Relaxed structures: Hg0.5Zn0.5Se/GaAs on In0.25Ga0.75As(110)

Each layer is strained to the substrate's lattice, and an alloy is one quasirandom cell.

A superlattice of the two layers (As32Ga32Hg16Se32Zn16), relaxed in r2SCAN:
128
Lattice="8.1459 0 0 0 11.52 0 0 0 32.8758" pbc="T T T"
Hg 8.063 0.122 0.924
Hg 8.099 5.85 0.855
Hg 4.054 5.919 0.94
Se 2.107 10.005 0.987
Zn 4.097 11.44 0.993
Se 2.027 4.147 1.057
Se 6.08 4.115 1.064
Se 6.011 9.884 1.127
Se 4.106 0.95 3.241
Se 8.041 7.172 3.176
Hg 2.133 2.671 3.266
Hg 6.085 2.72 3.328
Hg 2.096 8.619 3.284
Zn 6.085 8.575 3.274
Se 0.014 1.105 3.397
Se 4.211 7.038 3.364
Se 2.143 4.301 5.331
Zn 4.096 5.715 5.402
Hg 8.074 5.728 5.363
Se 6.107 9.895 5.366
Zn 4.113 11.311 5.402
Zn 8.091 11.318 5.431
Se 5.96 4.163 5.532
Se 2.031 10.047 5.513
Se 8.044 1.28 7.361
Hg 2.129 2.719 7.449
Se 4.072 7.185 7.358
Se 4.213 1.11 7.481
Zn 6.072 2.671 7.46
Se 0.002 7.311 7.481
Zn 2.074 8.587 7.457
Zn 6.078 8.582 7.451
Se 6.046 4.01 9.49
Se 2.13 9.933 9.48
Se 2.006 4.154 9.64
Hg 8.034 5.721 9.567
Hg 4.062 5.797 9.6
Se 5.978 9.768 9.613
Zn 4.11 11.308 9.56
Hg 8.06 11.403 9.605
Se 4.116 0.948 11.732
Se 8.046 7.212 11.744
Hg 2.151 2.673 11.81
Hg 6.072 2.762 11.801
Zn 6.081 8.603 11.784
Hg 2.109 8.669 11.794
Se 0.007 1.132 11.933
Se 4.214 7.067 11.92
Se 2.154 4.313 13.856
Hg 8.092 5.735 13.909
Se 6.111 9.901 13.886
Zn 4.112 11.32 13.902
Se 5.975 4.175 14.019
Zn 4.102 5.727 13.956
Zn 8.099 11.334 13.966
Se 2.034 10.037 14.056
Se 4.175 1.274 15.906
Se 8.051 1.314 15.93
Se 4.076 7.187 15.965
Zn 6.087 8.673 16.024
Zn 6.096 2.826 16.065
Hg 2.067 2.935 16.146
Se 0.002 7.28 16.089
Zn 2.067 8.667 16.081
As 6.112 4.382 17.945
Ga 4.088 0.004 18.032
Ga 8.129 0.003 18.021
Ga 4.116 5.823 18.043
As 6.103 10.128 17.971
As 2.041 10.164 17.979
As 2.033 4.519 18.119
Ga 8.101 5.831 18.079
As 4.078 1.571 19.938
As 8.144 1.563 19.934
Ga 2.036 2.981 20.012
Ga 6.113 2.995 19.964
As 4.084 7.337 19.973
As 8.137 7.338 20.005
Ga 2.038 8.752 19.971
Ga 6.11 8.757 19.988
Ga 0.004 0.114 21.929
Ga 4.072 0.116 21.934
Ga 4.074 5.86 21.944
As 2.038 4.438 21.992
As 6.111 4.44 21.958
Ga 0.002 5.86 21.967
As 2.039 10.21 21.952
As 6.11 10.22 21.961
As 0.003 1.568 23.917
As 4.074 1.564 23.932
Ga 6.11 2.984 23.939
As 0.001 7.335 23.931
As 4.075 7.331 23.917
Ga 2.04 8.754 23.931
Ga 6.11 8.756 23.938
Ga 2.04 2.985 23.967
Ga 0.001 0.11 25.896
Ga 4.077 0.11 25.919
As 2.039 4.455 25.936
As 6.111 4.45 25.918
Ga 0 5.871 25.901
Ga 4.077 5.873 25.894
As 2.038 10.21 25.915
As 6.112 10.207 25.93
As 0.001 1.58 27.865
As 4.076 1.577 27.901
Ga 2.04 2.995 27.916
Ga 6.11 2.997 27.908
As 0.002 7.319 27.879
As 4.075 7.331 27.869
Ga 2.036 8.746 27.892
Ga 6.114 8.746 27.915
Ga 0 0.114 29.831
Ga 4.072 5.856 29.829
Ga 4.074 0.131 29.89
As 2.049 4.437 29.916
As 6.101 4.446 29.908
Ga 0.004 5.853 29.852
As 2.041 10.24 29.851
As 6.106 10.238 29.887
As 0.008 7.399 31.74
As 4.074 7.365 31.743
As 0.002 1.604 31.756
Ga 2.093 2.894 31.849
Ga 6.065 2.893 31.828
Ga 2.055 8.742 31.781
Ga 6.102 8.728 31.821
As 4.084 1.45 31.949
